Relaxed structures from a DFT study of interstitial H in amorphous Ga-Zn oxide (Ga:Zn = 1:2)

They can include metastable forms and reference structures, such as a clean host or a free molecule. Learned potentials proposed many of the starting structures, and made any amorphous part.

A periodic cell (Ga24HO84Zn48, charge +1), relaxed in r2SCAN:
157
Lattice="12.448 0 0 0 12.448 0 0 0 12.448" pbc="T T T"
O 6.452 0.02 0.081
Zn 12.279 10.465 0.079
Zn 8.897 2.72 0.173
O 11.347 12.131 0.21
Ga 8.323 12.242 0.199
Ga 11.708 4.326 0.344
Zn 6.449 4.39 0.29
O 10.804 5.918 0.314
Zn 9.329 8.993 0.281
Ga 8.99 5.79 0.377
Zn 4.74 7.309 0.479
O 10.77 2.802 0.602
Zn 11.939 7.398 0.741
O 3.059 12.361 0.718
O 2.915 7.735 0.839
Zn 12.001 1.379 0.937
Ga 2.431 1.629 0.869
O 7.05 2.659 0.931
O 4.004 2.578 1.059
O 5.716 9.03 1.114
O 6.031 6.054 1.238
Zn 5.572 1.324 1.268
O 0.658 4.677 1.417
Zn 7.167 7.702 1.48
Zn 2.203 10.729 1.459
O 8.961 12.044 1.863
O 8.706 8.634 2.065
O 0.327 10.714 2.111
O 1.145 1.88 2.186
O 8.666 5.294 2.156
Zn 10.8 11.545 2.221
O 0.088 7.837 2.523
Zn 2.474 7.375 2.696
Ga 4.956 9.544 2.749
O 3.455 10.563 2.848
Zn 7.393 2.524 2.869
Zn 6.845 5.405 2.943
O 6.355 0.855 3.037
Zn 4.233 3.248 3.035
Ga 1.026 3.835 2.971
O 9.229 2.553 3.217
Zn 7.608 11.801 3.183
O 11.441 0.64 3.302
O 2.753 4.449 3.266
O 4.342 7.877 3.335
Ga 12.376 9.48 3.407
Zn 9.764 4.388 3.491
O 6.353 10.421 3.511
O 6.051 3.779 3.662
O 10.61 10.054 3.655
Ga 0.702 1.032 3.814
Ga 9.219 8.658 3.765
Zn 11.94 6.497 3.883
O 11.744 4.577 3.955
Zn 3.456 12.072 4.002
O 7.072 6.914 4.149
O 3.85 1.67 4.212
Ga 10.025 1.336 4.262
O 1.622 6.814 4.386
O 10.194 7.262 4.534
O 1.04 2.688 4.607
O 1.619 12.219 4.671
Zn 5.617 0.991 4.83
Ga 5.41 7.39 4.785
O 8.972 12.357 4.824
Zn 2.854 5.402 4.903
O 8.371 9.422 5.214
O 0.57 9.462 5.158
O 8.594 4.421 5.325
Zn 8.48 6.355 5.386
Zn 6.492 10.299 5.414
Zn 9.869 10.739 5.41
Zn 6.771 3.687 5.515
O 4.609 5.933 5.53
O 4.701 11.775 5.544
Zn 2.74 2.427 5.632
Zn 12.07 3.576 5.626
O 10.718 2.136 5.779
Ga 1.138 7.843 5.857
O 5.432 8.774 5.945
O 6.885 1.715 6.104
Zn 0.893 11.219 6.137
O 12.217 6.831 6.536
Zn 10.632 7.901 6.491
Zn 8.272 0.431 6.606
O 2.848 4.235 6.578
Zn 9.509 3.422 6.766
Zn 3.923 9.316 6.91
O 7.357 11.135 7.049
Ga 3.652 12.246 6.963
Ga 4.485 5.066 7.139
O 8.815 7.265 7.058
O 2.457 8.002 7.103
O 10.322 9.786 7.057
O 2.693 1.325 7.226
O 5.847 3.913 7.243
Zn 8.248 9.16 7.309
O 2.51 10.785 7.257
O 11.951 12.12 7.285
O 12.429 3.096 7.475
Ga 11.44 1.474 7.722
O 9.482 1.46 7.876
Zn 6.032 2.098 7.864
O 10.127 4.747 7.969
Zn 1.677 3.811 8.054
O 4.986 0.398 8.22
Zn 11.823 5.739 8.179
Ga 11.241 10.737 8.344
Ga 6.098 11.333 8.393
O 4.916 9.973 8.468
O 4.105 6.111 8.591
Ga 9.177 6.219 8.566
Ga 2.523 7.037 8.637
O 1.23 5.737 8.969
Zn 1.878 10.156 9.04
Zn 3.207 1.359 9.122
O 10.716 7.059 9.201
O 7.882 9.042 9.293
O 0.021 9.729 9.259
O 7.606 5.912 9.399
Zn 8.59 1.163 9.522
O 6.998 2.288 9.575
O 11.856 1.372 9.655
O 2.204 2.93 9.697
O 10.065 11.337 9.664
O 7.226 11.958 9.735
O 2.683 8.425 9.936
O 2.245 11.988 9.952
Zn 7.251 4.161 10.067
Zn 4.672 9.052 10.095
Ga 8.441 10.559 10.085
Zn 11.622 8.248 10.327
H 1.379 12.283 10.273
Zn 4.639 5.813 10.442
Ga 0.588 2.509 10.501
Zn 7.3 7.502 10.465
Zn 6.122 0.985 10.775
Zn 10.847 0.274 10.899
O 4.189 1.278 10.885
Ga 1.301 5.48 10.887
O 5.504 4.206 11.046
O 12.44 4.194 11.041
O 5.372 7.53 11.015
O 4.616 10.637 11.224
Zn 3.799 3.313 11.414
O 2.997 5.154 11.373
Ga 3.482 12.014 11.423
O 9.035 1.023 11.454
O 0.662 7.159 11.474
O 8.343 4.412 11.784
Ga 2.077 8.343 11.772
O 8.22 10.467 11.938
O 1.111 1.631 12.019
O 11.146 8.941 12.137
O 1.676 10.087 12.1
O 8.267 7.386 12.181
Zn 6.095 10.511 12.429

A periodic cell (Ga24HO84Zn48, charge +1), relaxed in HSE06:
157
Lattice="12.448 0 0 0 12.448 0 0 0 12.448" pbc="T T T"
O 6.452 0.023 0.069
Zn 12.281 10.453 0.097
Zn 8.902 2.721 0.162
O 11.36 12.127 0.213
Ga 8.316 12.239 0.19
Ga 11.713 4.322 0.339
Zn 6.462 4.399 0.289
O 10.806 5.907 0.336
Zn 9.319 8.99 0.274
Ga 8.996 5.789 0.386
Zn 4.752 7.319 0.476
O 10.776 2.8 0.589
Zn 11.937 7.394 0.742
O 3.052 12.36 0.702
O 2.921 7.72 0.833
Zn 12.01 1.383 0.919
Ga 2.427 1.62 0.87
O 7.053 2.662 0.926
O 3.995 2.57 1.055
O 5.721 9.038 1.12
O 6.036 6.058 1.243
Zn 5.584 1.328 1.262
O 0.663 4.644 1.409
Zn 7.17 7.706 1.475
Zn 2.207 10.731 1.454
O 8.954 12.03 1.846
O 8.719 8.616 2.063
O 0.334 10.709 2.117
O 1.142 1.858 2.181
O 8.662 5.292 2.157
Zn 10.798 11.555 2.223
O 0.086 7.839 2.527
Zn 2.488 7.377 2.697
Ga 4.965 9.551 2.754
O 3.471 10.574 2.833
Zn 7.39 2.528 2.86
Zn 6.843 5.408 2.948
O 6.352 0.861 3.034
Zn 4.225 3.246 3.043
Ga 1.02 3.828 2.971
O 9.225 2.55 3.22
Zn 7.606 11.814 3.175
O 11.435 0.631 3.322
O 2.74 4.441 3.276
O 4.345 7.89 3.338
Ga 12.378 9.478 3.407
Zn 9.76 4.382 3.496
O 6.358 10.427 3.513
O 10.615 10.049 3.65
O 6.05 3.778 3.66
Ga 0.698 1.02 3.804
Ga 9.235 8.655 3.756
O 11.753 4.576 3.949
Zn 11.946 6.496 3.889
Zn 3.452 12.058 4.019
O 3.849 1.671 4.217
O 7.053 6.901 4.167
Ga 10.02 1.339 4.263
O 1.622 6.828 4.393
O 10.195 7.26 4.528
O 1.035 2.672 4.591
O 1.616 12.222 4.671
Zn 5.612 0.991 4.827
Ga 5.396 7.386 4.789
O 8.973 12.36 4.822
Zn 2.835 5.4 4.907
O 8.385 9.403 5.206
O 0.571 9.469 5.154
O 8.589 4.43 5.333
Zn 8.474 6.366 5.391
Zn 6.508 10.271 5.41
Zn 9.861 10.734 5.395
Zn 6.769 3.69 5.515
O 4.583 5.942 5.535
Zn 2.729 2.414 5.633
Zn 12.07 3.544 5.613
O 4.696 11.782 5.552
O 10.695 2.143 5.777
Ga 1.142 7.858 5.858
O 5.42 8.773 5.937
O 6.883 1.718 6.103
Zn 0.905 11.227 6.144
O 12.219 6.859 6.54
Zn 10.626 7.914 6.47
Zn 8.271 0.438 6.598
O 2.833 4.231 6.576
Zn 9.517 3.437 6.769
Zn 3.927 9.315 6.922
O 7.365 11.131 7.042
Ga 3.662 12.245 6.977
Ga 4.466 5.063 7.131
O 8.826 7.265 7.064
O 2.45 8.012 7.111
O 10.321 9.797 7.053
O 2.709 1.321 7.23
O 5.823 3.912 7.229
Zn 8.265 9.159 7.322
O 2.515 10.794 7.273
O 11.954 12.122 7.296
O 12.425 3.071 7.466
Ga 11.438 1.468 7.74
O 9.489 1.45 7.88
Zn 6.035 2.105 7.859
Zn 1.66 3.809 8.05
O 10.14 4.757 7.97
O 4.996 0.394 8.222
Zn 11.821 5.779 8.183
Ga 11.235 10.741 8.341
Ga 6.107 11.332 8.378
O 4.933 9.971 8.466
O 4.09 6.105 8.581
Ga 9.187 6.22 8.567
Ga 2.52 7.041 8.636
O 1.228 5.745 8.969
Zn 3.189 1.364 9.129
Zn 1.865 10.165 9.052
O 10.707 7.061 9.224
O 7.888 9.047 9.299
O 0.011 9.733 9.254
O 7.621 5.91 9.396
Zn 8.589 1.168 9.522
O 7.003 2.293 9.568
O 11.851 1.375 9.668
O 2.186 2.93 9.689
O 10.066 11.328 9.667
O 7.229 11.957 9.721
O 2.68 8.42 9.939
O 2.24 11.991 9.971
Zn 7.255 4.166 10.078
Zn 4.662 9.057 10.094
Ga 8.44 10.565 10.081
Zn 11.627 8.256 10.334
H 1.385 12.292 10.303
Zn 4.634 5.815 10.429
Ga 0.583 2.512 10.502
Zn 7.302 7.495 10.462
Zn 6.12 0.98 10.752
Zn 10.845 0.262 10.904
O 4.191 1.281 10.879
Ga 1.301 5.477 10.881
O 12.442 4.196 11.04
O 5.372 7.531 11.007
O 5.509 4.22 11.05
O 4.616 10.642 11.221
Zn 3.814 3.327 11.444
O 2.994 5.154 11.359
Ga 3.496 12.024 11.417
O 9.035 1.016 11.453
O 0.667 7.153 11.475
O 8.35 4.417 11.79
Ga 2.079 8.331 11.775
O 8.216 10.469 11.929
O 1.12 1.644 12.015
O 11.143 8.937 12.148
O 1.671 10.066 12.107
O 8.27 7.377 12.182
Zn 6.094 10.512 12.421

A periodic cell (Ga24HO84Zn48, net moment 1 μB), relaxed in r2SCAN:
157
Lattice="12.448 0 0 0 12.448 0 0 0 12.448" pbc="T T T"
Zn 6.112 10.512 0.019
O 6.502 0.007 0.087
Zn 8.911 2.699 0.154
Ga 8.373 12.23 0.205
Zn 6.446 4.358 0.288
O 10.809 5.935 0.334
Zn 9.373 8.97 0.274
O 11.27 12.153 0.34
Ga 11.723 4.344 0.37
Ga 8.997 5.769 0.382
Zn 4.771 7.29 0.492
O 10.75 2.852 0.696
Zn 11.944 7.427 0.736
O 3.014 12.336 0.701
O 2.933 7.646 0.846
Ga 2.434 1.613 0.867
O 7.07 2.64 0.936
Zn 11.969 1.418 1.014
O 4.017 2.536 1.109
O 5.738 9.007 1.137
Zn 5.579 1.301 1.244
O 6.059 6.03 1.242
O 0.66 4.705 1.46
Zn 7.196 7.686 1.486
Zn 2.204 10.72 1.49
O 8.959 12.024 1.892
O 8.747 8.606 2.062
O 0.318 10.681 2.09
O 1.174 1.889 2.227
O 8.674 5.276 2.164
Zn 10.8 11.51 2.26
O 0.092 7.814 2.529
Zn 2.485 7.287 2.695
Ga 4.958 9.512 2.767
Zn 7.384 2.494 2.873
O 3.471 10.549 2.865
O 6.341 0.831 3.039
Zn 4.234 3.211 3.043
Ga 1.052 3.815 2.984
Zn 6.853 5.375 2.951
Zn 7.59 11.781 3.184
O 11.45 0.646 3.305
O 9.212 2.528 3.255
O 2.773 4.445 3.283
O 4.344 7.84 3.344
Ga 12.399 9.46 3.406
Zn 9.77 4.357 3.487
O 6.36 10.385 3.523
O 6.054 3.756 3.676
O 10.629 10.031 3.676
Ga 0.712 1.032 3.84
Ga 9.236 8.635 3.77
Zn 11.945 6.465 3.868
O 11.736 4.55 3.968
Zn 3.459 12.05 4.032
O 3.851 1.65 4.241
O 7.076 6.888 4.156
Ga 10.027 1.313 4.281
O 1.619 6.773 4.393
O 10.202 7.234 4.538
O 1.052 2.684 4.64
O 1.605 12.179 4.655
Zn 5.621 0.972 4.841
Ga 5.412 7.358 4.797
O 8.975 12.334 4.839
Zn 2.861 5.376 4.936
O 0.588 9.436 5.159
O 8.376 9.392 5.212
O 8.587 4.399 5.342
Zn 8.488 6.331 5.392
Zn 6.489 10.273 5.429
Zn 9.863 10.717 5.419
Zn 6.764 3.663 5.533
O 4.629 5.893 5.548
Zn 12.066 3.569 5.641
O 4.719 11.755 5.556
Zn 2.752 2.402 5.665
O 10.726 2.114 5.793
Ga 1.145 7.815 5.864
O 5.424 8.75 5.945
O 6.884 1.696 6.116
Zn 0.922 11.198 6.157
Zn 10.641 7.876 6.491
Zn 8.262 0.407 6.622
O 2.858 4.212 6.603
O 12.223 6.808 6.551
Zn 9.491 3.388 6.78
Zn 3.924 9.283 6.945
Ga 3.683 12.212 7.002
O 8.824 7.242 7.066
O 2.492 7.928 7.08
O 10.326 9.759 7.05
O 7.378 11.095 7.058
O 2.698 1.28 7.228
Ga 4.493 5.043 7.168
O 2.534 10.746 7.245
O 5.852 3.882 7.272
Zn 8.261 9.137 7.322
O 11.959 12.108 7.299
O 12.429 3.087 7.481
Ga 11.425 1.466 7.734
O 9.46 1.448 7.873
Zn 6.017 2.061 7.891
O 10.124 4.723 7.968
Zn 1.683 3.775 8.072
O 5.026 0.353 8.228
Zn 11.825 5.707 8.189
Ga 11.258 10.703 8.335
Ga 6.119 11.291 8.408
O 4.972 9.903 8.48
O 4.105 6.086 8.613
Ga 9.181 6.194 8.577
Ga 2.524 7.028 8.653
O 1.233 5.713 8.973
Zn 1.852 10.288 9.126
Zn 2.991 1.178 9.181
O 10.718 7.015 9.23
O 0.04 9.625 9.165
O 7.917 9.007 9.308
O 7.606 5.888 9.404
Zn 8.624 1.149 9.558
O 7.011 2.252 9.596
O 10.07 11.305 9.641
O 11.735 1.453 9.667
O 2.162 2.874 9.709
O 7.243 11.927 9.75
O 2.3 11.954 9.933
O 2.692 8.387 9.96
Zn 7.243 4.132 10.064
Zn 4.646 9.061 10.139
Ga 8.455 10.531 10.099
Zn 11.643 8.226 10.324
Ga 0.55 2.474 10.527
Zn 4.629 5.802 10.47
Zn 7.297 7.48 10.471
Zn 6.078 0.925 10.754
Zn 10.967 0.156 10.905
O 4.174 1.271 10.917
Ga 1.298 5.444 10.885
H 0.043 11.545 10.854
O 5.503 4.19 11.046
O 5.378 7.513 11.029
O 12.419 4.186 11.059
Zn 3.795 3.245 11.308
O 4.641 10.626 11.276
O 2.991 5.089 11.358
Ga 3.396 11.949 11.386
O 9.125 0.988 11.459
O 0.664 7.124 11.481
O 8.35 4.397 11.782
Ga 2.097 8.282 11.786
O 8.261 10.45 11.954
O 1.041 1.71 12.106
O 11.193 8.98 12.124
O 1.722 10.019 12.149
O 8.285 7.373 12.183
Zn 12.339 10.568 12.421

A periodic cell (Ga24HO84Zn48, net moment 1 μB), relaxed in HSE06:
157
Lattice="12.448 0 0 0 12.448 0 0 0 12.448" pbc="T T T"
Zn 12.279 10.426 0.106
O 6.447 12.441 0.087
Zn 8.897 2.692 0.178
O 11.357 12.101 0.23
Ga 8.312 12.211 0.207
Zn 6.452 4.367 0.304
O 10.801 5.881 0.346
Zn 9.316 8.965 0.291
Ga 11.71 4.297 0.353
Ga 8.991 5.761 0.401
Zn 4.745 7.287 0.49
O 10.771 2.779 0.611
O 3.042 12.338 0.722
Zn 11.934 7.368 0.754
Zn 12.001 1.357 0.942
Ga 2.423 1.602 0.887
O 7.049 2.633 0.944
O 2.915 7.693 0.85
O 3.994 2.547 1.071
O 5.716 9.007 1.134
Zn 5.576 1.297 1.279
O 6.03 6.028 1.259
O 0.664 4.625 1.417
Zn 7.165 7.678 1.489
Zn 2.201 10.706 1.473
O 8.951 11.999 1.864
O 8.714 8.586 2.08
O 0.328 10.677 2.131
O 1.139 1.845 2.2
O 8.66 5.265 2.173
Zn 10.796 11.524 2.236
O 0.079 7.807 2.541
Zn 2.481 7.343 2.713
Ga 4.961 9.521 2.768
O 3.471 10.547 2.847
Zn 7.384 2.498 2.878
Ga 1.017 3.806 2.984
Zn 6.84 5.379 2.963
O 6.348 0.829 3.051
Zn 4.222 3.222 3.056
O 9.221 2.519 3.232
Zn 7.605 11.785 3.196
O 11.434 0.609 3.326
O 2.738 4.421 3.289
O 4.341 7.86 3.355
Ga 12.375 9.447 3.421
Zn 9.756 4.351 3.513
O 6.358 10.392 3.527
O 6.047 3.751 3.678
O 10.612 10.02 3.666
Ga 0.695 1 3.822
Ga 9.231 8.629 3.773
Zn 11.941 6.466 3.905
O 11.751 4.546 3.956
Zn 3.448 12.036 4.029
O 3.846 1.645 4.231
O 7.053 6.873 4.182
Ga 10.02 1.311 4.278
O 1.615 6.795 4.41
O 10.19 7.232 4.546
O 1.035 2.65 4.613
O 1.611 12.192 4.68
Zn 5.608 0.964 4.843
Ga 5.394 7.356 4.804
O 8.971 12.333 4.837
Zn 2.829 5.369 4.928
O 0.567 9.438 5.17
O 8.382 9.38 5.222
O 8.593 4.399 5.347
Zn 8.475 6.333 5.406
Zn 6.503 10.245 5.426
Zn 9.864 10.709 5.414
Zn 6.77 3.662 5.532
O 4.583 5.911 5.55
Zn 12.068 3.527 5.631
O 4.693 11.752 5.563
Zn 2.728 2.386 5.651
O 10.701 2.115 5.788
Ga 1.136 7.826 5.875
O 5.421 8.741 5.954
O 6.879 1.691 6.118
Zn 0.9 11.198 6.156
Zn 10.623 7.885 6.49
Zn 8.268 0.409 6.614
O 2.839 4.2 6.595
O 12.214 6.825 6.558
Zn 9.504 3.394 6.793
Zn 3.924 9.285 6.938
Ga 3.657 12.215 6.988
Ga 4.47 5.035 7.149
O 8.82 7.236 7.079
O 2.452 7.976 7.12
O 10.316 9.767 7.072
O 7.361 11.102 7.058
O 2.697 1.287 7.243
O 5.834 3.891 7.253
Zn 8.261 9.133 7.337
O 2.513 10.762 7.284
O 11.95 12.096 7.308
O 12.421 3.054 7.486
Ga 11.438 1.444 7.752
O 9.486 1.433 7.893
Zn 6.032 2.078 7.875
O 10.128 4.723 7.988
Zn 1.658 3.788 8.069
O 4.989 0.366 8.234
Zn 11.815 5.736 8.197
Ga 11.232 10.716 8.357
Ga 6.102 11.305 8.394
O 4.933 9.939 8.482
O 4.092 6.08 8.597
Ga 9.181 6.189 8.583
Ga 2.517 7.013 8.652
O 1.226 5.716 8.986
Zn 3.183 1.334 9.142
Zn 1.861 10.136 9.064
O 10.704 7.025 9.239
O 7.887 9.017 9.315
O 0.006 9.704 9.269
O 7.614 5.884 9.414
Zn 8.585 1.139 9.537
O 6.998 2.264 9.586
O 11.851 1.347 9.681
O 2.187 2.905 9.707
O 10.06 11.305 9.68
O 7.223 11.928 9.74
O 2.676 8.395 9.952
O 2.228 11.966 9.982
Zn 7.249 4.137 10.09
Zn 4.655 9.03 10.112
Ga 8.437 10.536 10.097
Zn 11.622 8.227 10.346
H 1.369 12.267 10.306
Zn 4.628 5.788 10.446
Ga 0.581 2.486 10.517
Zn 7.297 7.471 10.478
Zn 6.113 0.951 10.771
Zn 10.843 0.235 10.92
O 4.183 1.249 10.895
Ga 1.298 5.453 10.899
O 5.368 7.503 11.025
O 5.503 4.19 11.063
O 12.437 4.171 11.053
O 4.604 10.614 11.24
O 2.99 5.128 11.38
Ga 3.48 11.995 11.435
O 9.032 0.99 11.47
Zn 3.806 3.296 11.453
O 0.663 7.129 11.49
O 8.343 4.389 11.805
Ga 2.077 8.307 11.79
O 8.21 10.44 11.946
O 1.11 1.623 12.036
O 1.672 10.044 12.12
O 8.265 7.35 12.199
O 11.138 8.91 12.16
Zn 6.088 10.483 12.434

A periodic cell (Ga24HO84Zn48, charge -1), relaxed in r2SCAN:
157
Lattice="12.448 0 0 0 12.448 0 0 0 12.448" pbc="T T T"
Zn 6.157 10.515 0.037
O 6.55 0.007 0.109
Zn 8.932 2.693 0.142
Ga 8.441 12.22 0.225
Zn 6.477 4.37 0.295
Zn 9.395 8.969 0.264
Ga 11.744 4.362 0.392
Ga 9.021 5.774 0.395
O 10.832 5.959 0.396
O 11.259 12.154 0.389
Zn 4.773 7.292 0.497
O 10.757 2.883 0.733
Zn 11.953 7.493 0.727
O 3.018 12.337 0.688
Ga 2.422 1.603 0.862
O 7.082 2.646 0.936
O 2.936 7.638 0.852
Zn 11.951 1.403 0.97
O 4.012 2.53 1.103
O 5.754 9.003 1.147
Zn 5.592 1.299 1.239
O 6.064 6.033 1.248
O 0.7 4.687 1.464
Zn 7.208 7.683 1.489
Zn 2.139 10.746 1.482
O 8.963 11.986 1.926
O 8.775 8.581 2.054
O 1.161 1.857 2.224
O 8.669 5.269 2.169
Zn 10.861 11.502 2.231
O 0.375 10.771 2.252
O 0.121 7.841 2.531
Zn 2.447 7.333 2.7
Ga 4.942 9.518 2.758
O 3.462 10.56 2.835
Zn 7.39 2.487 2.873
O 6.335 0.834 3.043
Zn 4.24 3.197 3.041
Ga 1.058 3.785 2.986
Zn 6.85 5.374 2.96
Zn 7.578 11.774 3.183
O 9.209 2.518 3.282
O 2.776 4.417 3.301
O 11.438 0.609 3.384
O 4.323 7.851 3.35
Ga 12.418 9.482 3.448
Zn 9.773 4.347 3.482
O 6.336 10.391 3.532
O 6.054 3.751 3.673
O 10.629 10.015 3.689
Ga 0.705 0.995 3.84
Ga 9.252 8.638 3.768
Zn 11.951 6.473 3.853
O 11.731 4.558 3.954
Zn 3.454 12.032 4.032
O 3.85 1.644 4.236
O 7.064 6.892 4.156
Ga 10.019 1.299 4.311
O 1.608 6.777 4.406
O 10.206 7.227 4.54
O 1.035 2.67 4.629
O 1.639 12.221 4.737
Zn 5.613 0.964 4.846
Ga 5.4 7.367 4.797
Zn 2.861 5.384 4.929
O 8.95 12.334 4.865
O 0.571 9.422 5.214
O 8.361 9.383 5.201
O 8.57 4.405 5.34
Zn 8.487 6.339 5.387
Zn 6.478 10.267 5.434
Zn 9.852 10.716 5.409
Zn 6.752 3.661 5.534
O 4.634 5.889 5.543
Zn 2.735 2.395 5.648
Zn 12.06 3.583 5.627
O 4.706 11.756 5.566
O 10.724 2.129 5.811
Ga 1.133 7.797 5.899
O 5.403 8.751 5.953
O 6.874 1.697 6.119
Zn 0.901 11.194 6.181
Zn 10.652 7.876 6.502
Zn 8.243 0.396 6.643
O 2.859 4.215 6.592
O 12.212 6.776 6.565
Zn 9.453 3.375 6.78
Zn 3.905 9.295 6.962
O 10.309 9.756 7.038
Ga 3.653 12.226 7.001
O 8.825 7.241 7.066
O 2.507 7.902 7.081
O 7.358 11.086 7.067
O 2.703 1.314 7.24
Ga 4.488 5.043 7.166
O 5.849 3.883 7.277
Zn 8.264 9.141 7.322
O 2.523 10.752 7.253
O 11.951 12.122 7.322
O 12.426 3.137 7.471
Ga 11.412 1.497 7.733
O 9.435 1.461 7.862
Zn 6.028 2.063 7.903
O 10.094 4.7 7.97
Zn 1.7 3.765 8.065
O 5.018 0.365 8.216
Zn 11.819 5.648 8.193
Ga 11.243 10.698 8.34
Ga 6.091 11.296 8.412
O 4.971 9.891 8.491
O 4.104 6.078 8.619
Ga 9.172 6.183 8.572
Ga 2.524 7.031 8.67
O 1.238 5.71 8.984
O 0.041 9.509 9.004
Zn 1.766 10.344 9.146
Zn 3.042 1.206 9.194
O 10.716 6.962 9.243
O 7.906 8.987 9.309
O 7.597 5.88 9.403
O 9.977 11.337 9.545
Zn 8.66 1.121 9.567
O 7.04 2.246 9.599
O 11.682 1.55 9.65
O 2.163 2.88 9.711
O 7.205 11.919 9.763
O 2.418 11.945 9.895
O 2.699 8.376 9.982
Zn 7.264 4.122 10.069
Ga 8.425 10.525 10.088
Zn 4.634 9.064 10.156
Zn 11.665 8.198 10.285
Ga 0.539 2.495 10.515
Zn 4.639 5.795 10.47
Zn 7.296 7.471 10.477
H 12.351 11.487 10.59
Zn 6.124 0.928 10.782
Zn 11.034 0.113 10.851
O 4.218 1.284 10.934
Ga 1.316 5.445 10.894
O 5.381 7.508 11.036
O 5.527 4.193 11.058
O 12.421 4.207 11.075
O 4.674 10.612 11.311
Zn 3.824 3.245 11.364
O 3.008 5.081 11.372
Ga 3.445 11.949 11.386
O 9.147 0.986 11.465
O 0.672 7.122 11.485
O 8.378 4.403 11.786
Ga 2.097 8.291 11.801
O 8.28 10.445 11.95
O 1.043 1.73 12.09
O 11.199 8.99 12.069
Zn 12.317 10.659 12.059
O 8.296 7.367 12.182
O 1.696 10.012 12.165

A periodic cell (Ga24HO84Zn48, charge -1), relaxed in HSE06:
157
Lattice="12.448 0 0 0 12.448 0 0 0 12.448" pbc="T T T"
Zn 6.151 10.515 0.027
O 6.546 0.009 0.099
Zn 8.934 2.695 0.136
Ga 8.43 12.215 0.216
Zn 6.489 4.382 0.295
Zn 9.383 8.966 0.255
Ga 11.745 4.362 0.389
Ga 9.025 5.775 0.406
O 10.832 5.952 0.414
O 11.273 12.154 0.387
Zn 4.783 7.301 0.495
O 10.759 2.886 0.724
Zn 11.955 7.488 0.73
O 3.011 12.337 0.672
O 2.942 7.622 0.847
Ga 2.415 1.595 0.863
O 7.08 2.651 0.933
Zn 11.957 1.41 0.952
O 4.001 2.523 1.098
Zn 5.6 1.303 1.235
O 5.756 9.011 1.153
O 6.069 6.04 1.255
O 0.698 4.665 1.462
Zn 7.209 7.691 1.481
Zn 2.145 10.746 1.477
O 8.958 11.968 1.908
O 8.786 8.563 2.051
O 1.157 1.842 2.22
O 8.666 5.269 2.173
Zn 10.865 11.511 2.229
O 0.386 10.778 2.267
O 0.126 7.846 2.537
Zn 2.457 7.337 2.702
Ga 4.95 9.525 2.765
O 3.478 10.572 2.822
Zn 7.385 2.495 2.866
O 6.335 0.84 3.04
Zn 4.231 3.194 3.046
Ga 1.052 3.775 2.985
Zn 6.847 5.38 2.965
Zn 7.579 11.787 3.178
O 9.204 2.517 3.281
O 2.763 4.407 3.307
O 11.431 0.602 3.398
O 4.324 7.866 3.355
Ga 12.422 9.485 3.447
Zn 9.771 4.342 3.488
O 6.342 10.397 3.533
O 6.051 3.752 3.672
O 10.635 10.007 3.683
Ga 0.7 0.982 3.827
Ga 9.268 8.633 3.757
Zn 11.962 6.472 3.863
O 11.737 4.557 3.953
Zn 3.45 12.019 4.048
O 3.85 1.644 4.239
O 7.044 6.88 4.177
Ga 10.011 1.301 4.308
O 1.609 6.789 4.415
O 10.208 7.224 4.534
O 1.029 2.653 4.613
O 1.637 12.23 4.739
Zn 5.608 0.963 4.844
Ga 5.384 7.364 4.802
Zn 2.843 5.378 4.931
O 8.949 12.335 4.862
O 0.576 9.429 5.209
O 8.374 9.364 5.191
O 8.567 4.412 5.35
Zn 8.479 6.347 5.393
Zn 6.496 10.238 5.431
Zn 9.844 10.71 5.393
Zn 6.752 3.662 5.534
O 4.607 5.899 5.549
Zn 2.722 2.379 5.647
Zn 12.058 3.547 5.614
O 4.703 11.762 5.573
O 10.698 2.131 5.805
Ga 1.139 7.813 5.901
O 5.393 8.751 5.946
O 6.873 1.698 6.117
Zn 0.913 11.201 6.185
Zn 10.644 7.89 6.478
Zn 8.245 0.403 6.635
O 2.844 4.208 6.589
O 12.214 6.808 6.567
Zn 9.468 3.388 6.785
Zn 3.909 9.295 6.973
O 10.309 9.769 7.034
Ga 3.667 12.227 7.015
O 8.835 7.243 7.071
O 2.499 7.914 7.094
O 7.368 11.08 7.061
O 2.725 1.313 7.245
Ga 4.468 5.036 7.157
O 5.825 3.881 7.263
Zn 8.282 9.143 7.336
O 2.53 10.764 7.263
O 11.955 12.121 7.334
O 12.426 3.096 7.457
Ga 11.411 1.486 7.749
O 9.445 1.453 7.867
Zn 6.032 2.068 7.899
O 10.115 4.715 7.967
Zn 1.68 3.761 8.06
O 5.033 0.357 8.217
Zn 11.82 5.702 8.2
Ga 11.238 10.7 8.34
Ga 6.102 11.291 8.399
O 4.987 9.888 8.49
O 4.09 6.068 8.609
Ga 9.183 6.184 8.571
Ga 2.522 7.03 8.671
O 1.236 5.716 8.985
O 0.035 9.517 9.004
Zn 1.749 10.367 9.147
Zn 3.019 1.216 9.201
O 10.706 6.973 9.262
O 7.91 8.994 9.316
O 7.614 5.877 9.399
Zn 8.663 1.127 9.571
O 7.047 2.251 9.592
O 9.98 11.328 9.551
O 11.678 1.549 9.663
O 2.141 2.884 9.705
O 7.21 11.917 9.751
O 2.418 11.952 9.904
O 2.703 8.356 9.993
Zn 7.267 4.127 10.082
Ga 8.424 10.53 10.087
Zn 4.624 9.067 10.154
Zn 11.67 8.206 10.294
Ga 0.531 2.501 10.518
Zn 4.632 5.797 10.459
Zn 7.299 7.464 10.472
H 12.357 11.464 10.58
Zn 6.124 0.925 10.762
Zn 11.041 0.104 10.853
O 4.222 1.291 10.929
Ga 1.316 5.441 10.89
O 5.383 7.507 11.031
O 5.532 4.207 11.064
O 12.421 4.211 11.077
O 4.67 10.616 11.306
Zn 3.84 3.255 11.394
O 3.005 5.08 11.361
Ga 3.459 11.964 11.379
O 9.139 0.982 11.47
O 0.676 7.114 11.488
O 8.383 4.41 11.794
Ga 2.1 8.275 11.805
O 8.272 10.445 11.942
O 1.049 1.746 12.089
O 11.194 8.982 12.08
Zn 12.319 10.648 12.069
O 8.296 7.357 12.184
O 1.689 9.985 12.179
